Relaxed structures from a DFT study of Al at the coincidence interface of Ir(111) with β-Si3N4(0001)

They can include metastable forms and reference structures, such as a clean host or a free molecule. Learned potentials proposed many of the starting structures, and made any amorphous part.

A periodic cell (AlIr124N96Si72), relaxed in r2SCAN with the first 67 atoms held:
293
Lattice="13.5935 0 0 -6.7967 11.7723 0 -0.6622 -0.2067 22.9038" pbc="T T T"
Ir -0.175 1.789 1.442
Ir 5.171 1.795 1.435
Ir 10.735 1.868 1.389
Ir 0.954 4.197 1.37
Ir -2.969 6.338 1.383
Ir -3.002 11.196 1.44
Ir -0.253 11.193 1.434
Ir 9.219 4.051 1.47
Ir 7.773 6.46 1.53
Ir -0.32 6.565 1.455
Ir 2.485 6.605 1.521
Ir 5.256 11.116 1.526
Ir -1.621 4.132 1.635
Ir 3.691 4.161 1.587
Ir 6.486 4.155 1.584
Ir -4.312 8.729 1.578
Ir 1.13 8.877 1.57
Ir 3.842 8.855 1.643
Ir -5.702 11.151 1.582
Ir 2.544 11.29 1.57
Ir 2.469 1.737 1.694
Ir 7.839 1.787 1.68
Ir 5.148 6.513 1.658
Ir 6.515 8.815 1.656
Ir -1.596 8.893 1.679
Si 2.797 -0.15 20.997
N 4.523 0.003 20.964
N 11.264 1.145 21
N 2.027 1.412 20.97
N 6.979 1.462 20.963
Si 5.244 1.575 20.997
N 0.154 5.288 21.009
N 8.917 5.367 21.014
N -2.249 8.92 20.965
N 1.953 9.21 21.017
N 6.962 9.413 21.047
Si -1.275 10.36 20.984
Si -1.239 2.528 21.108
Si 9.57 3.732 21.108
N 4.636 4.958 21.062
Si -1.589 5.54 21.111
Si 5.614 6.447 21.135
Si 2.742 7.613 21.112
Si 5.185 9.518 21.121
N -2.284 3.933 21.216
N 4.514 7.858 21.194
N 8.872 -0.081 22.366
Si 10.645 0.282 22.378
Si 7.887 1.444 22.43
Si 1.595 2.211 22.436
N 4.719 2.359 22.413
N 2.426 3.825 22.381
Si 4.23 4.003 22.446
Si 1.222 5.179 22.379
Si 8.481 6.345 22.387
N 6.786 6.453 22.375
N 2.162 6.594 22.355
N -4.546 8.063 22.375
Si -2.733 8.147 22.429
Si -5.604 9.538 22.435
Si 1.342 10.043 22.408
N -0.333 10.408 22.403
N 4.593 10.528 22.363
N -4.419 10.777 22.409
N -0.151 2.511 22.5
N 9.013 2.805 22.5
N -2.12 6.487 22.5
Ir 11.981 1.03 3.637
Ir 1.072 5.691 3.634
Ir 9.277 5.685 3.643
Ir 3.864 0.973 3.739
Ir 6.495 0.971 3.744
Ir 5.145 3.344 3.747
Ir -4.335 10.393 3.74
Ir 1.106 10.449 3.734
Ir -1.631 10.461 3.747
Ir 1.071 0.99 3.798
Ir 9.277 1.038 3.809
Ir -0.26 3.346 3.791
Ir 2.427 3.342 3.832
Ir 7.905 3.376 3.797
Ir 10.623 3.366 3.812
Ir -1.614 5.697 3.787
Ir 3.773 5.711 3.783
Ir 6.524 5.683 3.781
Ir -2.97 8.031 3.803
Ir -0.25 8.046 3.772
Ir 7.905 8.03 3.772
Ir 2.435 8.076 3.769
Ir 5.169 8.062 3.821
Ir 6.552 10.421 3.801
Ir 3.843 10.452 3.773
Ir 7.905 0.227 5.942
Ir -2.984 9.629 5.946
Ir -0.28 0.204 6.01
Ir 2.437 0.211 5.974
Ir 5.171 0.225 5.988
Ir 10.63 0.206 5.987
Ir -1.625 2.545 5.978
Ir 1.08 2.555 6.01
Ir 3.811 2.557 5.982
Ir 6.543 2.564 5.969
Ir 9.262 2.59 6.006
Ir -2.991 4.939 5.986
Ir -0.246 4.917 5.975
Ir 2.45 4.932 5.971
Ir 5.151 4.903 5.972
Ir 7.883 4.94 5.985
Ir -4.361 7.267 5.951
Ir -1.611 7.262 5.959
Ir 1.122 7.278 5.979
Ir 3.799 7.283 6.01
Ir 6.523 7.266 6.009
Ir -5.699 9.622 5.988
Ir -0.261 9.634 5.95
Ir 2.449 9.64 5.965
Ir 5.173 9.637 6.007
Ir -0.251 6.491 8.141
Ir -1.624 8.829 8.125
Ir 1.092 8.841 8.146
Ir -2.974 11.18 8.12
Ir 2.482 11.203 8.149
Ir -0.19 11.253 8.146
Ir 2.47 1.751 8.232
Ir 5.193 1.789 8.179
Ir 7.914 1.805 8.193
Ir 10.644 1.792 8.216
Ir -1.612 4.148 8.161
Ir 1.092 4.148 8.201
Ir 3.798 4.135 8.181
Ir 6.545 4.14 8.187
Ir 9.264 4.16 8.227
Ir -3.064 6.547 8.21
Ir 5.16 6.471 8.19
Ir 7.902 6.509 8.216
Ir -4.356 8.831 8.212
Ir 3.796 8.841 8.191
Ir 6.534 8.826 8.23
Ir -5.711 11.205 8.223
Ir -0.272 1.754 8.257
Ir 2.42 6.487 8.341
Ir 5.177 11.161 8.333
Ir -1.496 10.423 10.171
Ir 9.289 0.998 10.325
Ir 2.445 3.33 10.336
Ir -1.683 5.834 10.251
Ir -0.292 8.036 10.299
Ir 5.048 7.977 10.327
Ir -4.324 10.456 10.325
Ir 3.922 0.918 10.401
Ir 6.715 0.985 10.443
Ir -0.23 3.256 10.416
Ir 5.213 3.285 10.409
Ir 7.944 3.382 10.415
Ir 10.684 3.419 10.418
Ir 6.514 5.717 10.39
Ir 1.168 10.39 10.355
Ir 1.171 1.034 10.501
Ir 11.887 0.951 10.484
Ir 3.804 5.549 10.478
Ir 9.183 5.879 10.519
Ir 6.599 10.367 10.459
Ir 0.96 5.622 10.565
Ir -2.929 8.199 10.566
Ir 2.297 8 10.661
Ir 3.802 10.349 10.66
Al 7.839 8.151 10.848
N 2.17 9.658 11.968
Si 5.172 1.827 12.414
N 7.021 9.225 12.412
Si 5.265 9.511 12.445
Si -1.432 10.379 12.438
N 4.323 0.192 12.494
N 11.579 1.09 12.51
N 1.691 1.219 12.503
N 6.809 1.336 12.505
Si -1.175 2.576 12.5
Si 9.376 3.762 12.451
N -2.397 3.867 12.505
N 0.15 5.414 12.517
N 8.988 5.418 12.531
Si -1.574 5.52 12.497
Si 5.772 6.305 12.479
Si 3.216 6.895 12.506
N 4.764 7.817 12.474
N -2.329 8.892 12.488
Si -4.207 11.532 12.454
N 4.248 5.396 12.648
Si 1.548 10.219 13.642
N 9.076 0.046 13.683
N -0.243 10.325 13.746
Si 10.863 0.208 13.782
Si 7.956 1.418 13.776
Si 1.464 2.288 13.82
N 2.201 3.903 13.766
N -4.57 7.856 13.832
Si -2.815 8.011 13.849
N 4.71 2.632 13.88
N 8.947 2.873 13.875
Si 3.91 4.182 13.887
Si 1.154 5.329 13.871
Si 8.383 6.237 13.89
N -2.095 6.405 13.906
N 2.233 6.739 13.91
Si -5.588 9.281 13.854
N 4.769 10.355 13.879
N -4.572 10.679 13.919
N -0.236 2.614 13.953
N 6.631 6.315 13.956
N 2.007 9.313 15.14
N 4.521 0.014 15.213
Si -1.228 10.329 15.235
N 11.322 1.046 15.275
N 2.003 1.441 15.278
N 6.993 1.444 15.264
Si 5.233 1.657 15.264
Si -1.261 2.503 15.332
Si 9.52 3.734 15.305
N -2.313 3.923 15.298
N 4.485 4.999 15.335
N 0.182 5.385 15.326
N 8.833 5.359 15.336
Si -1.585 5.544 15.331
Si 5.555 6.406 15.337
Si 2.73 7.688 15.266
N 4.508 7.848 15.254
N -2.266 8.885 15.283
N 6.996 9.281 15.298
Si 5.24 9.47 15.304
Si -4.053 11.597 15.292
Si 1.533 10.158 16.637
N 9.044 0.004 16.669
Si 10.809 0.189 16.703
Si 7.994 1.437 16.694
Si 1.518 2.317 16.714
N 4.75 2.509 16.718
N 9.026 2.881 16.747
N 2.239 3.944 16.727
Si 1.197 5.387 16.734
Si 8.322 6.231 16.749
N 2.216 6.849 16.723
N -4.551 7.855 16.734
Si -2.784 8.041 16.72
Si -5.597 9.288 16.732
N -0.234 10.316 16.67
N 4.742 10.34 16.736
N -4.565 10.738 16.727
N -0.253 2.482 16.761
Si 4.005 4.123 16.754
N -2.06 6.419 16.764
N 6.55 6.403 16.769
N 4.517 0.006 18.116
N 11.32 1.043 18.149
N 2.007 1.446 18.149
N 7.009 1.456 18.138
Si 5.237 1.629 18.144
N -2.264 8.892 18.147
N 2.013 9.294 18.108
Si -1.231 10.342 18.12
Si -1.245 2.491 18.197
Si 9.541 3.743 18.19
N -2.287 3.928 18.217
N 4.526 4.978 18.192
N 0.204 5.395 18.172
N 8.801 5.356 18.18
Si -1.565 5.551 18.201
Si 5.557 6.428 18.21
Si 2.745 7.675 18.171
N 4.51 7.858 18.198
N 6.996 9.314 18.173
Si 5.225 9.48 18.188
Si -4.049 11.595 18.151
N 9.05 0 19.612
Si 10.814 0.195 19.586
Si 8.011 1.446 19.571
Si 1.519 2.319 19.583
N -0.253 2.481 19.639
N 4.747 2.496 19.582
N 9.04 2.895 19.636
N 2.253 3.944 19.645
Si 4.035 4.118 19.626
Si 1.201 5.379 19.599
Si 8.32 6.23 19.607
N -2.048 6.415 19.641
N 6.56 6.43 19.636
N 2.248 6.808 19.607
N -4.559 7.859 19.638
Si -2.785 8.033 19.579
Si -5.605 9.312 19.611
Si 1.523 10.142 19.565
N -0.237 10.331 19.555
N 4.726 10.345 19.618
N -4.553 10.737 19.582

A periodic cell (AlIr124N96Si72), relaxed in r2SCAN with the first 67 atoms held:
293
Lattice="13.5935 0 0 -6.7967 11.7723 0 -0.6622 -0.2067 22.9038" pbc="T T T"
Ir -0.175 1.789 1.442
Ir 5.171 1.795 1.435
Ir 10.735 1.868 1.389
Ir 0.954 4.197 1.37
Ir -2.969 6.338 1.383
Ir -3.002 11.196 1.44
Ir -0.253 11.193 1.434
Ir 9.219 4.051 1.47
Ir 7.773 6.46 1.53
Ir -0.32 6.565 1.455
Ir 2.485 6.605 1.521
Ir 5.256 11.116 1.526
Ir -1.621 4.132 1.635
Ir 3.691 4.161 1.587
Ir 6.486 4.155 1.584
Ir -4.312 8.729 1.578
Ir 1.13 8.877 1.57
Ir 3.842 8.855 1.643
Ir -5.702 11.151 1.582
Ir 2.544 11.29 1.57
Ir 2.469 1.737 1.694
Ir 7.839 1.787 1.68
Ir 5.148 6.513 1.658
Ir 6.515 8.815 1.656
Ir -1.596 8.893 1.679
Si 2.797 -0.15 20.997
N 4.523 0.003 20.964
N 11.264 1.145 21
N 2.027 1.412 20.97
N 6.979 1.462 20.963
Si 5.244 1.575 20.997
N 0.154 5.288 21.009
N 8.917 5.367 21.014
N -2.249 8.92 20.965
N 1.953 9.21 21.017
N 6.962 9.413 21.047
Si -1.275 10.36 20.984
Si -1.239 2.528 21.108
Si 9.57 3.732 21.108
N 4.636 4.958 21.062
Si -1.589 5.54 21.111
Si 5.614 6.447 21.135
Si 2.742 7.613 21.112
Si 5.185 9.518 21.121
N -2.284 3.933 21.216
N 4.514 7.858 21.194
N 8.872 -0.081 22.366
Si 10.645 0.282 22.378
Si 7.887 1.444 22.43
Si 1.595 2.211 22.436
N 4.719 2.359 22.413
N 2.426 3.825 22.381
Si 4.23 4.003 22.446
Si 1.222 5.179 22.379
Si 8.481 6.345 22.387
N 6.786 6.453 22.375
N 2.162 6.594 22.355
N -4.546 8.063 22.375
Si -2.733 8.147 22.429
Si -5.604 9.538 22.435
Si 1.342 10.043 22.408
N -0.333 10.408 22.403
N 4.593 10.528 22.363
N -4.419 10.777 22.409
N -0.151 2.511 22.5
N 9.013 2.805 22.5
N -2.12 6.487 22.5
Ir 11.98 1.028 3.632
Ir 1.072 5.692 3.632
Ir 9.273 5.689 3.646
Ir 3.86 0.97 3.743
Ir 6.497 0.97 3.741
Ir -4.333 10.394 3.744
Ir 1.105 10.448 3.735
Ir -1.625 10.467 3.74
Ir 1.071 0.989 3.799
Ir 9.276 1.036 3.812
Ir -0.268 3.345 3.802
Ir 2.426 3.341 3.831
Ir 5.151 3.341 3.757
Ir 7.905 3.371 3.784
Ir 10.615 3.368 3.805
Ir -1.617 5.701 3.784
Ir 3.773 5.709 3.779
Ir 6.526 5.689 3.788
Ir -2.971 8.036 3.811
Ir -0.253 8.049 3.772
Ir 7.906 8.032 3.77
Ir 2.436 8.079 3.776
Ir 5.169 8.064 3.823
Ir 6.549 10.422 3.804
Ir 3.841 10.46 3.761
Ir 7.905 0.229 5.944
Ir 2.454 9.624 5.942
Ir -0.286 0.206 6.019
Ir 2.433 0.215 5.979
Ir 5.169 0.219 5.995
Ir 10.627 0.21 5.991
Ir -1.618 2.551 5.959
Ir 1.077 2.558 6.014
Ir 3.807 2.558 5.982
Ir 6.528 2.575 5.95
Ir 9.261 2.592 6.007
Ir -2.992 4.937 5.984
Ir -0.246 4.924 5.973
Ir 2.448 4.93 5.971
Ir 5.148 4.91 5.972
Ir 7.883 4.94 5.986
Ir -4.364 7.269 5.954
Ir -1.611 7.263 5.961
Ir 1.12 7.273 5.976
Ir 3.796 7.278 6.011
Ir 6.524 7.268 6.018
Ir -5.699 9.628 5.982
Ir -2.996 9.628 5.958
Ir -0.265 9.637 5.953
Ir 5.175 9.634 6.024
Ir -0.252 6.494 8.139
Ir -1.628 8.831 8.124
Ir 1.095 8.845 8.142
Ir -2.985 11.188 8.134
Ir 2.466 11.199 8.139
Ir 2.468 1.76 8.231
Ir 5.195 1.788 8.18
Ir 7.913 1.808 8.178
Ir 10.632 1.792 8.213
Ir -1.611 4.148 8.162
Ir 1.086 4.147 8.202
Ir 3.798 4.136 8.183
Ir 6.539 4.131 8.178
Ir 9.261 4.16 8.225
Ir -3.048 6.54 8.195
Ir 5.15 6.464 8.185
Ir -4.352 8.833 8.233
Ir 3.786 8.836 8.194
Ir 6.511 8.851 8.229
Ir -5.723 11.223 8.227
Ir -0.182 11.265 8.16
Ir -0.286 1.76 8.263
Ir 2.417 6.487 8.343
Ir 7.902 6.525 8.258
Ir 5.156 11.179 8.338
Ir -1.487 10.424 10.175
Al 9.302 0.993 10.319
Ir 2.448 3.342 10.335
Ir -1.671 5.842 10.253
Ir -0.29 8.037 10.293
Ir 5.078 7.979 10.332
Ir 1.168 10.38 10.348
Ir -4.344 10.455 10.349
Ir 3.92 0.92 10.4
Ir -0.248 3.26 10.412
Ir 5.233 3.279 10.407
Ir 7.948 3.397 10.412
Ir 10.664 3.457 10.408
Ir 6.526 5.686 10.389
Ir 11.822 0.931 10.493
Ir 6.779 0.968 10.457
Ir 1.189 1.054 10.5
Ir 3.811 5.547 10.48
Ir 9.211 5.812 10.506
Ir 7.84 8.121 10.49
Ir 6.563 10.434 10.5
Ir 0.967 5.619 10.57
Ir -2.938 8.222 10.589
Ir 2.31 7.98 10.661
Ir 3.785 10.317 10.674
N 2.163 9.641 11.966
Si 5.188 1.832 12.411
N 7.013 9.314 12.365
Si -1.426 10.389 12.44
N 4.333 0.199 12.492
N 11.566 1.089 12.521
N 1.703 1.235 12.502
N 6.82 1.328 12.513
Si -1.181 2.571 12.492
Si 9.374 3.769 12.458
N -2.399 3.87 12.502
N 0.155 5.412 12.519
N 8.993 5.424 12.531
Si -1.569 5.521 12.5
Si 5.793 6.304 12.476
Si 3.233 6.895 12.51
N 4.787 7.816 12.471
N -2.332 8.903 12.491
Si 5.249 9.52 12.451
Si -4.196 11.55 12.456
N 4.262 5.399 12.648
Si 1.549 10.216 13.643
N 9.077 0.046 13.681
N -0.241 10.327 13.748
Si 10.859 0.21 13.794
Si 7.957 1.418 13.79
Si 1.465 2.296 13.82
N 2.207 3.909 13.768
N -4.567 7.868 13.835
Si -5.583 9.289 13.816
N -0.238 2.613 13.947
N 4.721 2.635 13.878
N 8.948 2.873 13.879
Si 3.918 4.184 13.886
Si 1.16 5.334 13.872
Si 8.391 6.253 13.882
N -2.09 6.412 13.906
N 2.242 6.742 13.91
Si -2.817 8.017 13.85
N 4.757 10.355 13.888
N -4.565 10.687 13.911
N 6.639 6.321 13.956
N 2.008 9.314 15.142
N 4.522 0.016 15.212
Si -1.227 10.331 15.237
N 11.322 1.049 15.281
N 2.005 1.446 15.276
N 6.995 1.444 15.271
Si 5.235 1.659 15.264
Si -1.259 2.507 15.33
Si 9.522 3.74 15.307
N -2.31 3.928 15.298
N 4.491 5 15.335
N 0.186 5.388 15.325
N 8.838 5.365 15.331
Si -1.582 5.549 15.33
Si 5.561 6.408 15.335
Si 2.735 7.69 15.268
N 4.513 7.85 15.253
N -2.263 8.889 15.284
N 7 9.287 15.275
Si 5.245 9.471 15.305
Si -4.052 11.601 15.289
Si 1.535 10.159 16.639
N 9.047 0.006 16.671
Si 10.812 0.19 16.707
Si 7.997 1.439 16.698
Si 1.52 2.319 16.713
N 4.751 2.511 16.718
N 9.027 2.885 16.748
N 2.242 3.946 16.727
Si 1.2 5.389 16.735
Si 8.326 6.234 16.746
N 2.219 6.85 16.724
N -4.549 7.857 16.733
Si -2.783 8.043 16.72
Si -5.596 9.289 16.717
N -0.232 10.318 16.672
N 4.746 10.34 16.737
N -4.565 10.741 16.722
N -0.251 2.485 16.76
Si 4.007 4.126 16.753
N -2.057 6.422 16.764
N 6.553 6.405 16.768
N 4.518 0.007 18.115
N 2.008 1.447 18.148
N 7.01 1.457 18.14
Si 5.237 1.63 18.144
N -2.264 8.893 18.148
N 2.015 9.294 18.109
Si -1.23 10.343 18.12
Si -4.049 11.595 18.148
N 11.322 1.044 18.152
Si -1.243 2.493 18.197
Si 9.543 3.745 18.191
N -2.285 3.93 18.218
N 4.529 4.979 18.192
N 0.206 5.396 18.172
N 8.803 5.358 18.178
Si -1.563 5.553 18.2
Si 5.56 6.429 18.209
Si 2.747 7.676 18.171
N 4.512 7.858 18.198
N 6.998 9.315 18.164
Si 5.228 9.48 18.188
N 9.051 0 19.614
Si 10.816 0.194 19.587
Si 8.012 1.447 19.572
Si 1.52 2.32 19.583
N -0.252 2.482 19.639
N 4.747 2.496 19.581
N 9.04 2.896 19.636
N 2.254 3.944 19.645
Si 4.036 4.119 19.625
Si 1.202 5.379 19.599
Si 8.32 6.231 19.606
N -2.048 6.415 19.641
N 6.561 6.431 19.636
N 2.249 6.809 19.607
N -4.559 7.859 19.638
Si -2.785 8.034 19.579
Si -5.605 9.312 19.607
Si 1.523 10.143 19.566
N -0.236 10.332 19.556
N 4.727 10.345 19.618
N -4.553 10.737 19.581

A periodic cell (AlIr124N96Si72), relaxed in r2SCAN with the first 67 atoms held:
293
Lattice="13.5935 0 0 -6.7967 11.7723 0 -0.6622 -0.2067 22.9038" pbc="T T T"
Ir -0.175 1.789 1.442
Ir 5.171 1.795 1.435
Ir 10.735 1.868 1.389
Ir 0.954 4.197 1.37
Ir -2.969 6.338 1.383
Ir -3.002 11.196 1.44
Ir -0.253 11.193 1.434
Ir 9.219 4.051 1.47
Ir 7.773 6.46 1.53
Ir -0.32 6.565 1.455
Ir 2.485 6.605 1.521
Ir 5.256 11.116 1.526
Ir -1.621 4.132 1.635
Ir 3.691 4.161 1.587
Ir 6.486 4.155 1.584
Ir -4.312 8.729 1.578
Ir 1.13 8.877 1.57
Ir 3.842 8.855 1.643
Ir -5.702 11.151 1.582
Ir 2.544 11.29 1.57
Ir 2.469 1.737 1.694
Ir 7.839 1.787 1.68
Ir 5.148 6.513 1.658
Ir 6.515 8.815 1.656
Ir -1.596 8.893 1.679
Si 2.797 -0.15 20.997
N 4.523 0.003 20.964
N 11.264 1.145 21
N 2.027 1.412 20.97
N 6.979 1.462 20.963
Si 5.244 1.575 20.997
N 0.154 5.288 21.009
N 8.917 5.367 21.014
N -2.249 8.92 20.965
N 1.953 9.21 21.017
N 6.962 9.413 21.047
Si -1.275 10.36 20.984
Si -1.239 2.528 21.108
Si 9.57 3.732 21.108
N 4.636 4.958 21.062
Si -1.589 5.54 21.111
Si 5.614 6.447 21.135
Si 2.742 7.613 21.112
Si 5.185 9.518 21.121
N -2.284 3.933 21.216
N 4.514 7.858 21.194
N 8.872 -0.081 22.366
Si 10.645 0.282 22.378
Si 7.887 1.444 22.43
Si 1.595 2.211 22.436
N 4.719 2.359 22.413
N 2.426 3.825 22.381
Si 4.23 4.003 22.446
Si 1.222 5.179 22.379
Si 8.481 6.345 22.387
N 6.786 6.453 22.375
N 2.162 6.594 22.355
N -4.546 8.063 22.375
Si -2.733 8.147 22.429
Si -5.604 9.538 22.435
Si 1.342 10.043 22.408
N -0.333 10.408 22.403
N 4.593 10.528 22.363
N -4.419 10.777 22.409
N -0.151 2.511 22.5
N 9.013 2.805 22.5
N -2.12 6.487 22.5
Ir 11.982 1.03 3.644
Ir 1.073 5.693 3.632
Ir 9.274 5.685 3.643
Ir 3.864 0.974 3.739
Ir 6.499 0.975 3.742
Ir 5.146 3.346 3.749
Ir -4.331 10.397 3.738
Ir 1.107 10.445 3.743
Ir -1.624 10.469 3.734
Ir 1.072 0.993 3.797
Ir 9.278 1.036 3.809
Ir -0.259 3.347 3.79
Ir 2.426 3.343 3.831
Ir 7.901 3.368 3.786
Ir 10.623 3.367 3.816
Ir -1.613 5.699 3.781
Ir 3.774 5.71 3.784
Ir 6.526 5.685 3.787
Ir -2.971 8.034 3.805
Ir -0.25 8.046 3.769
Ir 7.902 8.028 3.76
Ir 2.436 8.075 3.77
Ir 5.167 8.062 3.826
Ir 6.554 10.42 3.808
Ir 3.841 10.457 3.763
Ir 7.905 0.228 5.94
Ir -4.371 7.272 5.94
Ir -0.261 9.636 5.939
Ir -0.281 0.209 6.01
Ir 2.438 0.211 5.972
Ir 5.164 0.217 5.988
Ir 10.631 0.205 5.99
Ir -1.624 2.55 5.982
Ir 1.079 2.558 6.012
Ir 3.809 2.558 5.979
Ir 6.545 2.567 5.972
Ir 9.264 2.588 6.004
Ir -2.996 4.937 5.977
Ir -0.246 4.922 5.971
Ir 2.448 4.933 5.971
Ir 5.15 4.903 5.973
Ir 7.882 4.938 5.991
Ir -1.611 7.265 5.957
Ir 1.118 7.282 5.975
Ir 3.796 7.281 6.013
Ir 6.526 7.266 6.016
Ir -5.699 9.626 5.971
Ir -2.992 9.625 5.951
Ir 2.459 9.641 5.964
Ir 5.178 9.634 6.022
Ir -3.049 6.513 8.135
Ir -1.641 8.827 8.123
Ir 1.093 8.852 8.135
Ir -2.984 11.172 8.133
Ir -0.188 11.254 8.136
Ir 2.47 1.753 8.231
Ir 5.189 1.786 8.177
Ir 7.917 1.796 8.186
Ir 10.649 1.801 8.226
Ir 1.086 4.15 8.202
Ir 3.794 4.138 8.183
Ir 6.538 4.132 8.186
Ir -1.611 4.159 8.165
Ir 9.264 4.155 8.225
Ir -0.257 6.494 8.154
Ir 5.149 6.466 8.184
Ir -4.342 8.817 8.201
Ir 3.788 8.838 8.194
Ir 6.514 8.844 8.228
Ir -5.72 11.212 8.209
Ir 2.474 11.204 8.157
Ir -0.274 1.753 8.255
Ir 2.413 6.487 8.34
Ir 7.903 6.526 8.266
Ir 5.172 11.167 8.329
Ir -1.501 10.418 10.168
Ir 9.3 1.005 10.328
Ir 2.449 3.34 10.333
Ir -1.736 5.959 10.259
Ir 5.066 7.992 10.338
Ir -0.274 8.056 10.278
Ir -4.312 10.451 10.325
Ir 3.927 0.902 10.393
Ir 6.719 0.993 10.431
Ir -0.221 3.244 10.422
Ir 5.206 3.278 10.408
Ir 7.945 3.362 10.424
Ir 10.692 3.444 10.411
Ir 6.524 5.688 10.384
Ir 1.143 10.377 10.362
Ir 11.899 0.938 10.487
Ir 1.178 1.044 10.505
Ir 3.803 5.551 10.478
Ir 9.207 5.811 10.512
Ir 7.843 8.098 10.483
Ir 6.593 10.412 10.49
Ir 0.925 5.638 10.558
Ir 2.318 7.996 10.648
Ir 3.791 10.356 10.665
Al -2.965 8.252 10.896
N 2.167 9.657 11.966
Si 5.177 1.823 12.416
N 7.016 9.298 12.362
Si 5.252 9.521 12.44
Si -1.433 10.368 12.45
N 4.334 0.19 12.493
N 11.572 1.099 12.508
N 1.706 1.229 12.502
N 6.812 1.336 12.505
Si -1.176 2.585 12.499
Si 9.379 3.761 12.452
N -2.395 3.881 12.497
N 0.138 5.407 12.511
N 8.982 5.416 12.528
Si -1.586 5.542 12.496
Si 5.789 6.31 12.472
Si 3.227 6.902 12.505
N 4.78 7.821 12.472
Si -4.195 11.54 12.451
N 4.257 5.403 12.646
N -2.35 8.907 12.57
Si 1.548 10.221 13.646
N 9.077 0.047 13.684
Si 10.861 0.213 13.782
Si 7.956 1.419 13.775
Si 1.467 2.294 13.819
N 2.202 3.911 13.761
N -4.562 7.862 13.846
Si -5.584 9.284 13.817
N -0.239 10.327 13.756
N 4.711 2.634 13.878
N 8.953 2.872 13.876
Si 3.914 4.186 13.883
Si 1.151 5.334 13.864
Si 8.389 6.248 13.885
N -2.094 6.412 13.926
N 2.232 6.745 13.902
Si -2.808 8.025 13.922
N 4.763 10.359 13.878
N -4.571 10.685 13.911
N -0.235 2.614 13.951
N 6.637 6.323 13.953
N 2.01 9.315 15.143
N 4.521 0.016 15.213
N 4.51 7.85 15.249
Si -1.222 10.336 15.248
N 11.324 1.048 15.274
N 2.006 1.445 15.276
N 6.995 1.446 15.264
Si 5.235 1.66 15.263
Si -1.259 2.504 15.332
Si 9.521 3.737 15.305
N -2.31 3.923 15.301
N 4.488 5.001 15.332
N 0.185 5.386 15.325
N 8.835 5.362 15.332
Si -1.583 5.543 15.339
Si 5.559 6.409 15.332
Si 2.732 7.689 15.265
N -2.258 8.894 15.335
N 6.999 9.282 15.275
Si 5.244 9.471 15.299
Si -4.054 11.599 15.287
Si 1.538 10.16 16.64
N 9.048 0.007 16.669
Si 10.813 0.19 16.702
Si 7.996 1.439 16.693
Si 1.52 2.318 16.713
N 4.752 2.511 16.717
N 9.027 2.883 16.747
N 2.242 3.945 16.725
Si 1.2 5.388 16.733
Si 8.324 6.231 16.747
N 2.218 6.85 16.722
N -4.549 7.854 16.741
Si -5.597 9.288 16.718
N -0.228 10.324 16.68
N 4.746 10.34 16.733
N -4.567 10.74 16.721
N -0.25 2.483 16.761
Si 4.007 4.125 16.752
N -2.058 6.417 16.775
N 6.551 6.404 16.766
Si -2.782 8.039 16.75
N 4.517 0.006 18.116
N 11.323 1.042 18.149
N 2.009 1.447 18.148
N 7.01 1.457 18.138
Si 5.237 1.63 18.143
N 2.016 9.294 18.11
Si -1.228 10.344 18.126
Si -4.049 11.595 18.148
Si -1.243 2.49 18.198
Si 9.542 3.743 18.191
N -2.285 3.926 18.221
N 4.528 4.979 18.19
N 0.207 5.393 18.173
N 8.801 5.356 18.179
Si -1.562 5.548 18.206
Si 5.559 6.428 18.208
Si 2.747 7.675 18.17
N 4.512 7.858 18.196
N -2.261 8.893 18.166
N 6.998 9.314 18.165
Si 5.227 9.48 18.185
N 9.051 0.001 19.613
Si 10.816 0.194 19.585
Si 8.012 1.446 19.571
Si 1.52 2.319 19.582
N -0.252 2.481 19.639
N 4.747 2.496 19.581
N 9.04 2.895 19.636
N 2.255 3.943 19.645
Si 4.036 4.118 19.625
Si 1.203 5.379 19.599
Si 8.319 6.229 19.606
N -2.049 6.413 19.645
N 6.56 6.43 19.635
N 2.249 6.808 19.607
N -4.559 7.858 19.641
Si -2.786 8.031 19.588
Si -5.606 9.312 19.607
Si 1.525 10.143 19.567
N -0.234 10.334 19.559
N 4.727 10.345 19.617
N -4.554 10.737 19.581
